Relaxed structures from a DFT study of interstitial F at the 1/2⟨111⟩ 71° mixed dislocation in Mo (Im-3m)

They can include metastable forms and reference structures, such as a clean host or a free molecule. Learned potentials proposed many of the starting structures, and made any amorphous part.

The defect in the dipole's cell (FMo609), relaxed in PBEsol with the first 417 atoms held:
610
Lattice="37.2058 0 -0.4518 1.2365 31.0146 0.4354 0 0 8.1315" pbc="T T T"
Mo 36.503 13.11 -0.17
Mo 28.993 4.07 -0.117
Mo 36.82 4.25 -0.085
Mo 21.181 4.267 -0.144
Mo 25.13 6.333 -0.12
Mo 32.86 6.316 -0.112
Mo 17.371 6.608 -0.111
Mo 28.992 8.49 -0.117
Mo 36.648 8.634 -0.127
Mo 21.357 8.67 -0.1
Mo 32.789 10.741 -0.128
Mo 25.204 10.775 -0.101
Mo 28.992 12.929 -0.115
Mo 21.506 13.174 -0.055
Mo 13.905 9.036 0.001
Mo 17.725 11.089 -0.047
Mo 14.124 13.567 0.037
Mo 17.855 15.637 0.018
Mo 21.602 17.72 0.013
Mo 10.41 11.468 0.111
Mo 10.399 15.875 0.106
Mo 6.924 9.01 0.228
Mo 6.688 13.537 0.182
Mo 2.95 15.581 0.2
Mo 3.434 6.584 0.337
Mo 3.089 11.046 0.273
Mo 3.693 2.279 0.429
Mo 7.634 4.643 0.438
Mo 7.77 0.3 0.521
Mo 15.705 0.194 0.643
Mo 11.747 2.535 0.604
Mo 19.779 2.158 0.719
Mo 15.888 4.507 0.737
Mo 11.963 6.821 0.708
Mo 35.569 2.031 0.842
Mo 31.592 4.093 0.797
Mo 23.794 4.17 0.767
Mo 27.705 6.286 0.785
Mo 35.445 6.386 0.794
Mo 19.969 6.503 0.786
Mo 31.546 8.502 0.784
Mo 23.896 8.584 0.795
Mo 16.336 8.886 0.841
Mo 27.727 10.72 0.792
Mo 35.31 10.815 0.764
Mo 20.198 10.967 0.831
Mo 31.505 12.939 0.774
Mo 23.987 13.062 0.827
Mo 16.582 13.432 0.902
Mo 20.321 15.509 0.894
Mo 5.072 28.987 0.946
Mo 9.275 9.206 1.041
Mo 12.848 11.391 0.952
Mo 9.16 13.642 1.036
Mo 12.898 15.846 0.98
Mo 16.654 17.957 0.961
Mo 9.136 18.08 1.014
Mo 5.331 20.204 1.024
Mo 12.914 20.298 0.997
Mo 16.745 22.435 0.993
Mo 9.094 22.517 1.004
Mo 5.196 24.632 0.994
Mo 12.935 24.733 1.003
Mo 16.847 26.849 1.021
Mo 9.049 26.926 0.991
Mo 12.955 29.146 1.013
Mo 5.542 11.198 1.137
Mo 5.418 15.718 1.07
Mo 6.079 6.699 1.244
Mo 1.978 8.735 1.219
Mo 1.771 13.242 1.159
Mo 2.253 4.361 1.279
Mo 2.436 0.066 1.365
Mo 6.379 2.417 1.367
Mo 10.411 0.344 1.469
Mo 10.405 4.759 1.465
Mo 18.37 0.067 1.57
Mo 22.428 2.039 1.639
Mo 14.434 2.425 1.569
Mo 37.691 15.438 1.589
Mo 26.396 4.1 1.68
Mo 34.199 4.157 1.712
Mo 18.549 4.379 1.656
Mo 30.28 6.28 1.691
Mo 22.553 6.41 1.687
Mo 14.726 6.717 1.691
Mo 26.442 8.519 1.693
Mo 34.1 8.553 1.686
Mo 18.83 8.77 1.719
Mo 30.258 10.707 1.687
Mo 22.694 10.862 1.719
Mo 26.483 12.975 1.71
Mo 34.012 13.005 1.66
Mo 15.277 11.234 1.798
Mo 19.039 13.299 1.776
Mo 22.786 15.382 1.77
Mo 19.135 17.845 1.843
Mo 11.562 9.219 1.891
Mo 11.65 13.653 1.893
Mo 7.902 15.827 1.942
Mo 15.384 15.757 1.855
Mo 11.649 18.09 1.903
Mo 15.437 20.244 1.889
Mo 7.852 20.278 1.916
Mo 19.283 22.349 1.888
Mo 11.648 22.529 1.905
Mo 7.78 24.703 1.9
Mo 15.511 24.686 1.909
Mo 3.821 26.769 1.873
Mo 19.46 26.752 1.932
Mo 11.648 26.949 1.905
Mo 7.714 29.086 1.871
Mo 15.577 29.082 1.937
Mo 7.973 11.368 1.982
Mo 4.231 13.387 2.03
Mo 4.138 17.908 1.959
Mo 0.83 6.478 2.149
Mo 4.482 8.855 2.097
Mo 0.609 10.919 2.105
Mo 1.02 2.149 2.216
Mo 4.919 4.491 2.198
Mo 8.834 6.815 2.218
Mo 5.109 0.192 2.293
Mo 9.07 2.532 2.331
Mo 13.05 0.301 2.416
Mo 17.114 2.289 2.507
Mo 13.177 4.653 2.495
Mo 36.503 13.11 2.54
Mo 28.993 4.07 2.593
Mo 36.82 4.25 2.625
Mo 21.181 4.267 2.567
Mo 25.13 6.333 2.59
Mo 32.86 6.316 2.599
Mo 17.371 6.608 2.6
Mo 28.992 8.49 2.594
Mo 36.648 8.634 2.584
Mo 21.357 8.67 2.61
Mo 32.789 10.741 2.583
Mo 25.204 10.775 2.61
Mo 28.992 12.929 2.596
Mo 13.905 9.036 2.712
Mo 17.725 11.089 2.663
Mo 21.506 13.174 2.656
Mo 14.124 13.567 2.748
Mo 17.855 15.637 2.729
Mo 21.602 17.72 2.723
Mo 10.41 11.467 2.822
Mo 10.399 15.875 2.816
Mo 6.629 18.014 2.839
Mo 14.158 18.044 2.789
Mo 17.947 20.157 2.78
Mo 10.383 20.311 2.812
Mo 6.541 22.465 2.813
Mo 14.199 22.5 2.805
Mo 18.088 24.609 2.811
Mo 10.36 24.739 2.807
Mo 6.441 26.862 2.786
Mo 14.244 26.919 2.819
Mo 10.339 29.147 2.796
Mo 6.924 9.01 2.939
Mo 6.688 13.537 2.893
Mo 2.95 15.581 2.911
Mo 18.212 28.98 2.86
Mo 3.434 6.584 3.047
Mo 3.089 11.046 2.983
Mo 3.693 2.279 3.139
Mo 7.634 4.643 3.148
Mo 7.77 0.3 3.232
Mo 11.747 2.535 3.315
Mo 15.705 0.194 3.353
Mo 19.779 2.158 3.43
Mo 15.888 4.507 3.448
Mo 11.963 6.821 3.419
Mo 31.592 4.093 3.508
Mo 23.794 4.17 3.477
Mo 27.705 6.286 3.495
Mo 35.445 6.386 3.505
Mo 19.969 6.503 3.497
Mo 31.546 8.502 3.495
Mo 23.896 8.584 3.505
Mo 27.727 10.72 3.502
Mo 35.31 10.815 3.475
Mo 20.198 10.967 3.542
Mo 31.505 12.939 3.485
Mo 23.987 13.062 3.537
Mo 35.569 2.031 3.553
Mo 16.336 8.886 3.552
Mo 16.582 13.432 3.612
Mo 20.321 15.509 3.605
Mo 12.848 11.391 3.662
Mo 9.16 13.642 3.746
Mo 12.898 15.846 3.691
Mo 16.654 17.957 3.672
Mo 9.136 18.08 3.725
Mo 5.331 20.204 3.735
Mo 12.914 20.298 3.707
Mo 16.745 22.435 3.704
Mo 9.094 22.517 3.714
Mo 5.196 24.632 3.704
Mo 12.935 24.733 3.714
Mo 16.847 26.849 3.732
Mo 9.049 26.926 3.701
Mo 5.072 28.987 3.657
Mo 12.955 29.146 3.724
Mo 9.274 9.205 3.752
Mo 5.542 11.198 3.848
Mo 5.418 15.718 3.78
Mo 1.978 8.735 3.929
Mo 1.771 13.242 3.869
Mo 2.253 4.361 3.99
Mo 6.079 6.699 3.954
Mo 2.436 0.066 4.075
Mo 6.379 2.417 4.078
Mo 10.411 0.344 4.179
Mo 10.405 4.759 4.176
Mo 18.37 0.067 4.28
Mo 22.428 2.039 4.349
Mo 14.434 2.425 4.279
Mo 37.691 15.438 4.299
Mo 26.396 4.1 4.39
Mo 34.199 4.157 4.423
Mo 18.549 4.379 4.367
Mo 30.28 6.28 4.402
Mo 22.553 6.41 4.398
Mo 14.726 6.717 4.402
Mo 26.442 8.519 4.404
Mo 34.1 8.553 4.396
Mo 18.83 8.77 4.429
Mo 30.258 10.707 4.397
Mo 22.694 10.862 4.429
Mo 26.483 12.975 4.42
Mo 34.012 13.005 4.37
Mo 15.277 11.234 4.509
Mo 19.039 13.299 4.487
Mo 22.786 15.382 4.48
Mo 11.562 9.219 4.602
Mo 11.65 13.653 4.603
Mo 15.384 15.757 4.565
Mo 19.135 17.845 4.553
Mo 11.649 18.09 4.613
Mo 15.437 20.244 4.6
Mo 7.852 20.278 4.627
Mo 19.283 22.349 4.599
Mo 11.648 22.529 4.616
Mo 7.78 24.703 4.61
Mo 15.511 24.686 4.619
Mo 3.821 26.769 4.584
Mo 19.46 26.752 4.642
Mo 11.648 26.949 4.616
Mo 7.714 29.086 4.581
Mo 15.577 29.082 4.647
Mo 7.973 11.368 4.693
Mo 4.231 13.387 4.741
Mo 7.902 15.827 4.653
Mo 4.138 17.908 4.669
Mo 4.482 8.855 4.808
Mo 0.609 10.919 4.816
Mo 1.02 2.149 4.926
Mo 4.919 4.491 4.909
Mo 0.83 6.478 4.86
Mo 8.834 6.815 4.928
Mo 5.109 0.192 5.004
Mo 9.07 2.532 5.041
Mo 13.05 0.301 5.126
Mo 17.114 2.289 5.218
Mo 13.177 4.653 5.205
Mo 28.993 4.07 5.304
Mo 36.82 4.25 5.336
Mo 21.181 4.267 5.277
Mo 25.13 6.333 5.301
Mo 32.86 6.316 5.309
Mo 17.371 6.608 5.31
Mo 28.992 8.49 5.304
Mo 36.648 8.634 5.294
Mo 21.357 8.67 5.321
Mo 32.788 10.741 5.293
Mo 25.204 10.775 5.32
Mo 28.992 12.929 5.307
Mo 36.503 13.11 5.251
Mo 13.905 9.036 5.422
Mo 17.725 11.089 5.374
Mo 21.506 13.174 5.366
Mo 17.855 15.637 5.439
Mo 21.602 17.721 5.434
Mo 10.41 11.467 5.532
Mo 14.124 13.567 5.459
Mo 10.399 15.875 5.527
Mo 14.158 18.044 5.5
Mo 17.947 20.157 5.49
Mo 10.383 20.311 5.522
Mo 6.541 22.465 5.524
Mo 14.199 22.5 5.516
Mo 18.088 24.609 5.522
Mo 10.36 24.739 5.518
Mo 6.441 26.862 5.497
Mo 14.244 26.919 5.529
Mo 10.339 29.147 5.507
Mo 6.924 9.01 5.649
Mo 6.688 13.537 5.603
Mo 2.95 15.581 5.621
Mo 6.629 18.014 5.55
Mo 18.212 28.98 5.57
Mo 3.089 11.046 5.694
Mo 3.693 2.279 5.85
Mo 3.434 6.584 5.758
Mo 7.77 0.3 5.942
Mo 7.634 4.642 5.859
Mo 11.747 2.535 6.025
Mo 15.705 0.194 6.064
Mo 19.779 2.158 6.14
Mo 11.963 6.821 6.129
Mo 31.592 4.093 6.218
Mo 23.794 4.17 6.188
Mo 15.888 4.507 6.158
Mo 27.705 6.286 6.206
Mo 35.445 6.386 6.215
Mo 19.969 6.503 6.207
Mo 31.546 8.502 6.205
Mo 23.896 8.584 6.216
Mo 27.727 10.72 6.213
Mo 35.31 10.815 6.185
Mo 31.505 12.939 6.195
Mo 23.987 13.062 6.248
Mo 35.569 2.031 6.263
Mo 16.336 8.886 6.262
Mo 20.198 10.967 6.252
Mo 16.582 13.432 6.323
Mo 20.321 15.509 6.315
Mo 12.848 11.39 6.373
Mo 12.898 15.846 6.401
Mo 16.654 17.957 6.382
Mo 9.136 18.08 6.435
Mo 5.331 20.204 6.445
Mo 12.914 20.298 6.418
Mo 16.745 22.435 6.415
Mo 9.094 22.517 6.425
Mo 5.196 24.632 6.415
Mo 12.935 24.733 6.424
Mo 16.847 26.849 6.442
Mo 9.049 26.926 6.412
Mo 5.072 28.987 6.367
Mo 12.955 29.146 6.434
Mo 9.274 9.206 6.463
Mo 9.16 13.642 6.457
Mo 5.418 15.718 6.491
Mo 1.978 8.735 6.64
Mo 5.542 11.198 6.558
Mo 1.771 13.242 6.58
Mo 2.253 4.361 6.7
Mo 6.079 6.699 6.665
Mo 2.436 0.066 6.786
Mo 6.379 2.417 6.789
Mo 10.411 0.344 6.89
Mo 10.405 4.758 6.887
Mo 18.37 0.067 6.991
Mo 14.434 2.425 6.99
Mo 37.691 15.438 7.009
Mo 22.428 2.039 7.06
Mo 26.396 4.1 7.101
Mo 34.199 4.157 7.134
Mo 18.549 4.379 7.078
Mo 30.28 6.28 7.113
Mo 22.553 6.41 7.109
Mo 14.726 6.717 7.113
Mo 26.442 8.519 7.115
Mo 34.1 8.553 7.107
Mo 18.83 8.77 7.14
Mo 30.258 10.707 7.108
Mo 22.694 10.862 7.14
Mo 26.483 12.975 7.131
Mo 34.012 13.005 7.081
Mo 15.277 11.234 7.22
Mo 19.039 13.299 7.198
Mo 22.786 15.382 7.191
Mo 11.562 9.219 7.313
Mo 11.65 13.653 7.314
Mo 15.384 15.757 7.276
Mo 19.135 17.845 7.264
Mo 11.649 18.09 7.324
Mo 15.437 20.244 7.311
Mo 7.852 20.278 7.338
Mo 19.283 22.349 7.31
Mo 11.648 22.529 7.327
Mo 7.78 24.703 7.321
Mo 15.511 24.686 7.33
Mo 3.821 26.769 7.295
Mo 11.648 26.949 7.327
Mo 7.714 29.086 7.292
Mo 7.973 11.368 7.404
Mo 7.902 15.827 7.364
Mo 4.138 17.908 7.38
Mo 19.46 26.752 7.353
Mo 15.577 29.082 7.358
Mo 4.482 8.855 7.519
Mo 0.609 10.919 7.527
Mo 4.231 13.387 7.452
Mo 1.02 2.149 7.637
Mo 4.919 4.491 7.62
Mo 0.83 6.478 7.571
Mo 8.834 6.815 7.639
Mo 5.109 0.192 7.715
Mo 13.05 0.301 7.837
Mo 9.07 2.532 7.752
Mo 17.114 2.289 7.929
Mo 13.177 4.653 7.916
Mo 14.158 18.044 8.211
Mo 17.947 20.157 8.201
Mo 10.383 20.311 8.233
Mo 6.541 22.465 8.235
Mo 14.199 22.5 8.227
Mo 18.088 24.609 8.233
Mo 10.36 24.739 8.229
Mo 6.441 26.862 8.208
Mo 14.244 26.919 8.24
Mo 10.339 29.147 8.218
Mo 6.629 18.014 8.261
Mo 18.212 28.98 8.281
Mo 25.064 1.94 -0.151
Mo 32.739 15.19 -0.153
Mo 32.925 1.934 -0.08
Mo 25.256 15.26 -0.067
Mo 25.356 19.783 -0.007
Mo 21.798 22.245 0.07
Mo 25.827 24.299 0.085
Mo 22.078 26.647 0.13
Mo 26.198 28.602 0.213
Mo 22.267 30.957 0.217
Mo 30.166 26.328 0.276
Mo 30.229 30.671 0.322
Mo 34.271 28.61 0.429
Mo 38.208 30.957 0.426
Mo 34.632 24.318 0.546
Mo 35.109 19.816 0.647
Mo 35.223 15.298 0.72
Mo 31.402 21.747 0.726
Mo 27.687 1.873 0.775
Mo 27.742 15.17 0.808
Mo 31.482 17.37 0.755
Mo 27.79 19.623 0.838
F 30.468 24.245 0.824
Mo 24.057 17.582 0.885
Mo 20.439 20.049 0.958
Mo 24.28 22.127 0.951
Mo 1.474 22.279 1.019
Mo 20.662 24.516 1.005
Mo 24.721 26.526 1.047
Mo 1.197 26.663 0.962
Mo 1.667 17.773 1.082
Mo 28.302 24.113 1.056
Mo 20.855 28.865 1.068
Mo 24.932 30.831 1.144
Mo 28.895 28.472 1.18
Mo 32.869 30.713 1.269
Mo 33.036 26.394 1.378
Mo 36.96 28.749 1.363
Mo 37.561 19.968 1.514
Mo 33.749 21.989 1.548
Mo 37.238 24.436 1.453
Mo 33.955 17.478 1.606
Mo 30.3 1.87 1.704
Mo 30.241 15.142 1.684
Mo 30.23 19.536 1.682
Mo 26.516 17.448 1.753
Mo 22.907 19.926 1.838
Mo 26.704 21.969 1.805
Mo 4 22.381 1.914
Mo 23.238 24.413 1.899
Mo 27.416 26.369 1.995
Mo 23.515 28.742 1.989
Mo 27.588 30.72 2.086
Mo 31.579 28.477 2.181
Mo 35.534 30.831 2.208
Mo 35.748 26.54 2.307
Mo 36.181 22.162 2.398
Mo 32.015 24.13 2.425
Mo 36.413 17.629 2.47
Mo 32.678 19.642 2.52
Mo 25.066 1.937 2.56
Mo 32.925 1.934 2.629
Mo 32.739 15.19 2.557
Mo 25.257 15.261 2.644
Mo 28.99 17.362 2.607
Mo 29.067 21.791 2.612
Mo 25.355 19.777 2.705
Mo 2.421 28.874 2.735
Mo 2.833 20.096 2.844
Mo 21.799 22.245 2.782
Mo 25.833 24.3 2.821
Mo 2.615 24.54 2.797
Mo 22.078 26.647 2.841
Mo 26.199 28.605 2.922
Mo 22.267 30.957 2.927
Mo 30.227 30.668 3.03
Mo 30.234 26.276 3.083
Mo 34.272 28.61 3.138
Mo 38.208 30.956 3.136
Mo 34.615 24.32 3.265
Mo 35.224 15.299 3.43
Mo 35.108 19.816 3.361
Mo 27.687 1.873 3.487
Mo 27.742 15.171 3.519
Mo 31.482 17.373 3.466
Mo 27.788 19.628 3.547
Mo 31.367 21.802 3.454
Mo 24.059 17.586 3.598
Mo 20.438 20.049 3.668
Mo 24.287 22.13 3.665
Mo 1.473 22.278 3.731
Mo 20.663 24.515 3.715
Mo 1.197 26.666 3.673
Mo 1.666 17.774 3.793
Mo 28.61 24.194 3.778
Mo 24.724 26.526 3.758
Mo 20.856 28.866 3.778
Mo 28.892 28.473 3.897
Mo 24.93 30.831 3.855
Mo 32.871 30.718 3.982
Mo 33.039 26.391 4.086
Mo 36.959 28.751 4.072
Mo 37.562 19.968 4.223
Mo 37.245 24.439 4.156
Mo 33.954 17.479 4.317
Mo 33.732 22.011 4.258
Mo 30.299 1.871 4.414
Mo 30.242 15.144 4.394
Mo 30.234 19.548 4.389
Mo 26.518 17.45 4.464
Mo 22.908 19.926 4.549
Mo 26.725 21.989 4.512
Mo 3.999 22.383 4.624
Mo 23.241 24.415 4.613
Mo 27.425 26.385 4.695
Mo 23.515 28.742 4.699
Mo 27.589 30.719 4.79
Mo 31.575 28.481 4.888
Mo 35.535 30.83 4.918
Mo 31.878 24.191 5.036
Mo 35.753 26.545 5.015
Mo 36.183 22.158 5.105
Mo 36.413 17.629 5.179
Mo 32.677 19.65 5.228
Mo 25.066 1.938 5.272
Mo 32.924 1.932 5.341
Mo 32.739 15.189 5.266
Mo 28.991 17.362 5.316
Mo 29.075 21.789 5.326
Mo 25.256 15.26 5.354
Mo 25.358 19.785 5.413
Mo 2.42 28.874 5.447
Mo 21.8 22.244 5.492
Mo 25.875 24.306 5.51
Mo 2.614 24.541 5.509
Mo 2.833 20.096 5.555
Mo 22.079 26.649 5.55
Mo 26.193 28.607 5.632
Mo 22.267 30.956 5.638
Mo 30.232 30.667 5.746
Mo 30.218 26.23 5.755
Mo 38.209 30.957 5.846
Mo 34.66 24.318 5.944
Mo 34.269 28.612 5.851
Mo 35.222 15.3 6.14
Mo 35.11 19.811 6.07
Mo 27.686 1.871 6.196
Mo 27.742 15.17 6.229
Mo 31.484 17.373 6.176
Mo 31.369 21.813 6.171
Mo 24.058 17.584 6.307
Mo 27.787 19.624 6.259
Mo 20.438 20.049 6.379
Mo 24.287 22.131 6.371
Mo 1.472 22.279 6.44
Mo 28.511 24.154 6.419
Mo 20.664 24.516 6.425
Mo 1.196 26.665 6.383
Mo 1.667 17.773 6.503
Mo 24.728 26.527 6.464
Mo 20.855 28.865 6.489
Mo 28.876 28.484 6.594
Mo 24.933 30.83 6.565
Mo 32.874 30.721 6.691
Mo 33.055 26.391 6.783
Mo 36.961 28.752 6.785
Mo 37.562 19.966 6.934
Mo 37.24 24.436 6.871
Mo 33.957 17.476 7.026
Mo 33.75 22.001 6.96
Mo 30.302 1.871 7.125
Mo 30.241 15.143 7.103
Mo 30.232 19.536 7.093
Mo 26.516 17.45 7.173
Mo 26.715 21.977 7.225
Mo 22.91 19.926 7.257
Mo 4.001 22.382 7.334
Mo 23.243 24.415 7.316
Mo 27.422 26.382 7.402
Mo 23.515 28.741 7.41
Mo 27.592 30.716 7.506
Mo 31.559 28.472 7.601
Mo 35.535 30.831 7.629
Mo 32.172 24.151 7.682
Mo 35.752 26.538 7.725
Mo 36.186 22.158 7.818
Mo 36.414 17.626 7.892
Mo 32.67 19.649 7.939
Mo 28.991 17.36 8.027
Mo 29.057 21.757 8.046
Mo 2.619 24.54 8.22
Mo 2.422 28.874 8.157
Mo 2.832 20.096 8.266
